Relaxed structures from a DFT study of the reaction Hf(NMe2)3* → Hf(NMe2)2* + NMe2* (further dissociation; following Hf(NMe2)4 → Hf(NMe2)3* + NMe2*; the grafted Hf is bonded to one N of the surface) on bare β-Si3N4(0001)

They can include metastable forms and reference structures, such as a clean host or a free molecule. Learned potentials proposed many of the starting structures, and made any amorphous part.

A slab (C8H42HfN64Si45), relaxed in r2SCAN+rVV10 with the first 60 atoms held:
160
Lattice="13.1581 0 0 -6.5791 11.3953 0 0 0 25" pbc="T T F"
H 10.907 0.976 6
H 6.859 1.361 6
H 1.971 1.461 6
H 4.328 4.775 6
H 0.28 5.159 6
H 8.55 5.26 6
H -2.251 8.573 6
H 6.859 8.958 6
H 1.971 9.058 6
H 4.546 1.866 6.36
H -0.657 2.727 6.36
H 9.268 3.005 6.359
H -2.033 5.664 6.36
H 5.922 6.525 6.36
H 2.69 6.803 6.359
H 4.546 9.463 6.36
H -0.657 10.323 6.36
H -3.89 10.602 6.359
N 8.772 0 7.197
Si 10.487 0.212 7.197
Si 7.731 1.378 7.197
Si 1.52 2.207 7.197
N -0.203 2.392 7.197
N 4.609 2.426 7.197
N 8.752 2.779 7.197
N 2.193 3.798 7.197
Si 3.908 4.011 7.197
Si 1.152 5.177 7.197
Si 8.099 6.006 7.197
N -1.97 6.225 7.197
N 6.376 6.19 7.197
N 2.173 6.577 7.197
N -4.386 7.597 7.197
Si -2.672 7.809 7.197
Si 7.731 8.975 7.197
Si 1.52 9.804 7.197
N -0.203 9.989 7.197
N 4.609 10.023 7.197
N -4.406 10.375 7.197
N 4.386 0 8.649
N 10.985 1.02 8.649
N 1.97 1.372 8.649
N 6.782 1.406 8.649
Si 5.059 1.591 8.649
Si -1.152 2.42 8.649
Si 9.251 3.586 8.649
N -2.193 3.798 8.649
N 4.406 4.818 8.649
N 0.203 5.205 8.649
N 8.549 5.171 8.649
Si -1.52 5.39 8.649
Si 5.427 6.218 8.649
Si 2.672 7.384 8.649
N 4.386 7.597 8.649
N -2.173 8.617 8.649
N 1.97 8.969 8.649
N 6.782 9.003 8.649
Si 5.059 9.188 8.649
Si -1.152 10.017 8.649
Si -3.908 11.183 8.649
Si 10.491 0.202 10.037
Si 7.707 1.409 10.134
Si 1.518 2.208 10.066
N -0.19 2.41 10.076
N 4.616 2.417 10.095
N 8.742 2.802 10.089
N 2.201 3.809 10.145
Si 3.927 3.993 10.071
Si 1.166 5.202 10.064
Si 8.055 5.955 10.1
N -1.96 6.223 10.099
N 6.328 6.165 10.13
N 2.183 6.604 10.104
Si -2.701 7.793 10.068
Si 7.706 9.006 10.139
Si 1.484 9.788 10.137
N -0.234 9.957 10.127
N 4.602 10.02 10.071
N -4.425 10.396 10.109
N 8.769 0.007 10.196
N 8.721 7.562 10.179
N 10.996 1.099 11.379
N 2.024 1.406 11.518
N 4.316 4.87 11.539
N 0.201 5.146 11.515
N -2.315 8.645 11.513
N 6.752 1.454 11.589
Si 5.027 1.567 11.61
Si -1.11 2.442 11.572
Si 9.332 3.482 11.593
N -2.156 3.818 11.593
N 8.559 5.102 11.598
Si -1.53 5.419 11.623
Si 5.4 6.243 11.645
Si 2.646 7.406 11.613
N 1.987 8.989 11.599
N 6.736 9.015 11.616
Si 5.018 9.291 11.578
Si -3.906 11.15 11.649
N -2.189 11.366 11.614
N 4.374 7.673 11.733
Si -1.16 9.962 11.671
Si 9.934 0.614 12.605
Si 1.358 2.306 12.777
N 9.093 2.263 12.816
Si 3.811 3.815 12.767
Si 1.32 5.214 12.761
Si 7.943 6.177 12.772
Si -2.76 7.626 12.78
N 4.408 10.39 12.842
N -0.228 2.383 13.014
N 4.469 2.382 12.979
N -1.988 6.232 13.022
N 6.351 6.158 13.027
N 2.195 6.53 12.979
N -4.462 10.432 13.039
Si 7.618 1.408 13.099
Si 7.721 9.127 13.068
N -0.298 9.715 13.076
Si 1.342 9.688 13.071
N 1.94 11.313 13.223
N 2.145 3.787 13.273
N 8.734 7.619 13.273
H 11.422 1.594 14.635
N 6.87 1.822 14.573
H 3.275 7.309 14.642
N 6.665 9.187 14.626
Hf 4.408 9.725 14.625
H 5.711 0.07 14.715
H 7.812 3.688 14.673
N 2.211 9.162 14.714
H 5.996 7.171 14.762
H 6.046 3.752 14.873
C 6.951 3.165 15.097
H -5.783 11.14 15.089
C 5.841 1.026 15.227
H 4.878 1.544 15.205
C 2.575 7.853 15.289
H 1.73 7.171 15.409
C 6.436 7.943 15.401
C -5.804 10.153 15.541
H 1.346 10.933 15.506
C 11.055 1.34 15.633
H -4.772 9.835 15.718
C 1.402 9.874 15.745
H 10.072 1.803 15.785
H 7.368 7.539 15.813
H 0.391 9.459 15.78
N 4.422 11.298 15.832
H 7.076 3.135 16.187
H 6.121 0.841 16.275
H 11.765 1.794 16.337
H 2.997 8.024 16.296
H 5.801 8.167 16.28
H 6.824 10.186 16.495
H 1.866 9.754 16.727
C 4.278 10.949 17.233
H 4.218 9.859 17.376
H 3.367 11.378 17.669
H 5.137 11.301 17.821

A slab (C8H42HfN64Si45), relaxed in r2SCAN+rVV10 with the first 60 atoms held:
160
Lattice="13.1581 0 0 -6.5791 11.3953 0 0 0 25" pbc="T T F"
H 10.907 0.976 6
H 6.859 1.361 6
H 1.971 1.461 6
H 4.328 4.775 6
H 0.28 5.159 6
H 8.55 5.26 6
H -2.251 8.573 6
H 6.859 8.958 6
H 1.971 9.058 6
H 4.546 1.866 6.36
H -0.657 2.727 6.36
H 9.268 3.005 6.359
H -2.033 5.664 6.36
H 5.922 6.525 6.36
H 2.69 6.803 6.359
H 4.546 9.463 6.36
H -0.657 10.323 6.36
H -3.89 10.602 6.359
N 8.772 0 7.197
Si 10.487 0.212 7.197
Si 7.731 1.378 7.197
Si 1.52 2.207 7.197
N -0.203 2.392 7.197
N 4.609 2.426 7.197
N 8.752 2.779 7.197
N 2.193 3.798 7.197
Si 3.908 4.011 7.197
Si 1.152 5.177 7.197
Si 8.099 6.006 7.197
N -1.97 6.225 7.197
N 6.376 6.19 7.197
N 2.173 6.577 7.197
N -4.386 7.597 7.197
Si -2.672 7.809 7.197
Si 7.731 8.975 7.197
Si 1.52 9.804 7.197
N -0.203 9.989 7.197
N 4.609 10.023 7.197
N -4.406 10.375 7.197
N 4.386 0 8.649
N 10.985 1.02 8.649
N 1.97 1.372 8.649
N 6.782 1.406 8.649
Si 5.059 1.591 8.649
Si -1.152 2.42 8.649
Si 9.251 3.586 8.649
N -2.193 3.798 8.649
N 4.406 4.818 8.649
N 0.203 5.205 8.649
N 8.549 5.171 8.649
Si -1.52 5.39 8.649
Si 5.427 6.218 8.649
Si 2.672 7.384 8.649
N 4.386 7.597 8.649
N -2.173 8.617 8.649
N 1.97 8.969 8.649
N 6.782 9.003 8.649
Si 5.059 9.188 8.649
Si -1.152 10.017 8.649
Si -3.908 11.183 8.649
N 8.763 0.027 10.144
Si 10.486 0.224 10.129
Si 7.716 1.412 10.117
Si 1.513 2.202 10.06
N -0.204 2.383 10.08
N 4.594 2.408 10.086
N 8.741 2.821 10.106
N 2.188 3.807 10.15
Si 3.917 3.985 10.066
Si 1.158 5.205 10.064
Si 8.068 5.982 10.083
N -1.945 6.225 10.105
N 6.346 6.155 10.118
N 2.166 6.603 10.097
Si -2.673 7.799 10.075
Si 7.732 8.998 10.119
Si 1.508 9.816 10.11
N -0.219 9.953 10.117
N 4.634 10.04 10.079
N -4.414 10.395 10.108
N 8.755 7.573 10.157
N 2.059 1.401 11.494
N 4.344 4.837 11.531
N 0.205 5.152 11.522
N -2.274 8.642 11.535
Si 5.06 9.18 11.518
N 10.945 1.112 11.567
N 6.73 1.477 11.551
Si 5.006 1.556 11.589
Si -1.112 2.457 11.568
Si 9.293 3.566 11.593
N -2.17 3.828 11.602
N 8.553 5.167 11.586
Si -1.521 5.424 11.631
Si 5.412 6.212 11.626
Si 2.654 7.414 11.586
N 4.381 7.596 11.614
N 2.076 9.031 11.551
N 6.78 8.952 11.584
Si -3.887 11.141 11.642
N -2.171 11.344 11.62
Si -1.101 9.964 11.674
Si 1.446 2.353 12.733
Si 3.854 3.822 12.785
Si 1.339 5.243 12.757
Si 7.914 6.205 12.776
Si -2.769 7.615 12.777
N 4.598 10.134 12.837
N -0.138 2.463 12.941
N 8.95 2.511 12.918
Si 9.967 1.06 12.985
N 4.427 2.347 12.968
N -1.993 6.226 13.036
N 2.177 6.581 12.974
Si 7.72 9.136 13.046
N -0.157 9.792 13.037
Si 1.491 9.807 12.991
N -4.475 10.449 13.037
Si 7.556 1.457 13.052
N 6.325 6.181 13.052
N 8.6 0.052 13.157
N 2.189 3.83 13.282
N 8.728 7.635 13.276
H 3.983 7.789 14.119
N 6.742 1.789 14.516
N 2.437 9.206 14.602
N 6.657 9.249 14.637
Hf 4.52 10.117 14.619
H -0.828 11.336 14.631
H -6.412 11.365 14.61
H -0.629 1.946 14.736
H 7.516 3.728 14.66
N 10.665 0.918 14.754
H 5.768 3.62 14.939
C 3.262 8.027 14.919
C 6.732 3.107 15.095
H 2.707 7.106 15.076
H 6.514 7.214 15.141
C 5.813 0.888 15.173
H 4.808 1.321 15.2
C 11.63 1.89 15.33
H 11.18 2.888 15.327
C 6.989 10.536 15.289
H 8.714 0.328 15.433
H 0.827 10.22 15.538
H -5.105 10.652 15.509
C 6.854 8.142 15.601
C 1.47 9.36 15.71
C 9.549 0.933 15.751
H 0.826 8.477 15.762
H 9.186 1.955 15.884
H 7.905 8.043 15.887
H 3.802 8.228 15.884
H 6.14 0.703 16.211
H 6.899 3.044 16.181
H 6.439 10.629 16.248
H 11.841 1.607 16.367
H 6.275 8.333 16.513
H 9.938 0.591 16.72
H 1.986 9.48 16.672

A slab (C8H42HfN64Si45), relaxed in r2SCAN+rVV10 with the first 60 atoms held:
160
Lattice="13.1581 0 0 -6.5791 11.3953 0 0 0 25" pbc="T T F"
H 10.907 0.976 6
H 6.859 1.361 6
H 1.971 1.461 6
H 4.328 4.775 6
H 0.28 5.159 6
H 8.55 5.26 6
H -2.251 8.573 6
H 6.859 8.958 6
H 1.971 9.058 6
H 4.546 1.866 6.36
H -0.657 2.727 6.36
H 9.268 3.005 6.359
H -2.033 5.664 6.36
H 5.922 6.525 6.36
H 2.69 6.803 6.359
H 4.546 9.463 6.36
H -0.657 10.323 6.36
H -3.89 10.602 6.359
N 8.772 0 7.197
Si 10.487 0.212 7.197
Si 7.731 1.378 7.197
Si 1.52 2.207 7.197
N -0.203 2.392 7.197
N 4.609 2.426 7.197
N 8.752 2.779 7.197
N 2.193 3.798 7.197
Si 3.908 4.011 7.197
Si 1.152 5.177 7.197
Si 8.099 6.006 7.197
N -1.97 6.225 7.197
N 6.376 6.19 7.197
N 2.173 6.577 7.197
N -4.386 7.597 7.197
Si -2.672 7.809 7.197
Si 7.731 8.975 7.197
Si 1.52 9.804 7.197
N -0.203 9.989 7.197
N 4.609 10.023 7.197
N -4.406 10.375 7.197
N 4.386 0 8.649
N 10.985 1.02 8.649
N 1.97 1.372 8.649
N 6.782 1.406 8.649
Si 5.059 1.591 8.649
Si -1.152 2.42 8.649
Si 9.251 3.586 8.649
N -2.193 3.798 8.649
N 4.406 4.818 8.649
N 0.203 5.205 8.649
N 8.549 5.171 8.649
Si -1.52 5.39 8.649
Si 5.427 6.218 8.649
Si 2.672 7.384 8.649
N 4.386 7.597 8.649
N -2.173 8.617 8.649
N 1.97 8.969 8.649
N 6.782 9.003 8.649
Si 5.059 9.188 8.649
Si -1.152 10.017 8.649
Si -3.908 11.183 8.649
N 8.763 0.027 10.144
Si 10.486 0.224 10.129
Si 7.716 1.412 10.117
Si 1.513 2.201 10.06
N -0.204 2.383 10.08
N 4.593 2.407 10.086
N 8.741 2.821 10.105
N 2.188 3.807 10.149
Si 3.917 3.985 10.066
Si 1.158 5.205 10.064
Si 8.068 5.982 10.083
N -1.945 6.225 10.105
N 6.346 6.155 10.118
N 2.166 6.603 10.097
Si -2.673 7.799 10.075
Si 7.732 8.998 10.119
Si 1.508 9.816 10.11
N -0.219 9.953 10.117
N 4.633 10.04 10.079
N -4.414 10.395 10.108
N 8.755 7.573 10.157
N 2.058 1.401 11.494
N 6.73 1.477 11.55
N 4.344 4.836 11.531
N 0.206 5.152 11.522
N -2.274 8.642 11.535
Si 5.06 9.18 11.518
N 10.945 1.112 11.567
Si 5.005 1.555 11.589
Si -1.112 2.457 11.569
Si 9.294 3.565 11.593
N -2.169 3.828 11.602
N 8.554 5.167 11.586
Si -1.521 5.424 11.631
Si 5.412 6.212 11.626
Si 2.654 7.415 11.587
N 4.381 7.597 11.615
N 2.075 9.031 11.551
N 6.779 8.953 11.584
Si -3.888 11.141 11.643
N -2.171 11.343 11.62
Si -1.102 9.964 11.674
Si 1.445 2.354 12.733
Si 3.854 3.821 12.785
Si 1.34 5.244 12.757
Si 7.916 6.205 12.776
Si -2.768 7.615 12.777
N 4.597 10.136 12.837
N -0.138 2.463 12.941
N 8.951 2.51 12.917
Si 9.967 1.058 12.985
N 4.426 2.346 12.968
N -1.993 6.225 13.037
N 2.177 6.582 12.975
Si 7.72 9.135 13.046
N -0.158 9.792 13.038
Si 1.491 9.807 12.992
N -4.476 10.45 13.038
Si 7.556 1.457 13.051
N 6.326 6.181 13.051
N 8.598 0.052 13.157
N 2.189 3.831 13.282
N 8.729 7.634 13.275
H 3.982 7.788 14.12
N 6.741 1.792 14.514
N 2.437 9.207 14.602
N 6.657 9.243 14.637
Hf 4.521 10.114 14.619
H -0.826 11.338 14.636
H -6.417 11.359 14.62
H -0.617 1.921 14.747
H 7.516 3.73 14.654
N 10.664 0.916 14.755
H 5.768 3.623 14.933
C 3.262 8.028 14.919
C 6.732 3.11 15.091
H 2.706 7.108 15.079
H 6.512 7.207 15.134
C 5.816 0.891 15.176
H 4.81 1.323 15.205
C 11.633 1.887 15.328
H 11.197 2.891 15.298
C 6.99 10.527 15.294
H 8.707 0.343 15.434
H 0.831 10.225 15.539
H -5.103 10.645 15.507
C 6.852 8.132 15.597
C 9.544 0.948 15.749
C 1.471 9.363 15.711
H 0.825 8.482 15.763
H 9.186 1.974 15.867
H 7.902 8.032 15.885
H 3.802 8.231 15.884
H 6.146 0.708 16.213
H 6.9 3.051 16.177
H 6.446 10.615 16.256
H 11.823 1.621 16.372
H 6.271 8.322 16.51
H 9.928 0.615 16.722
H 1.988 9.483 16.672
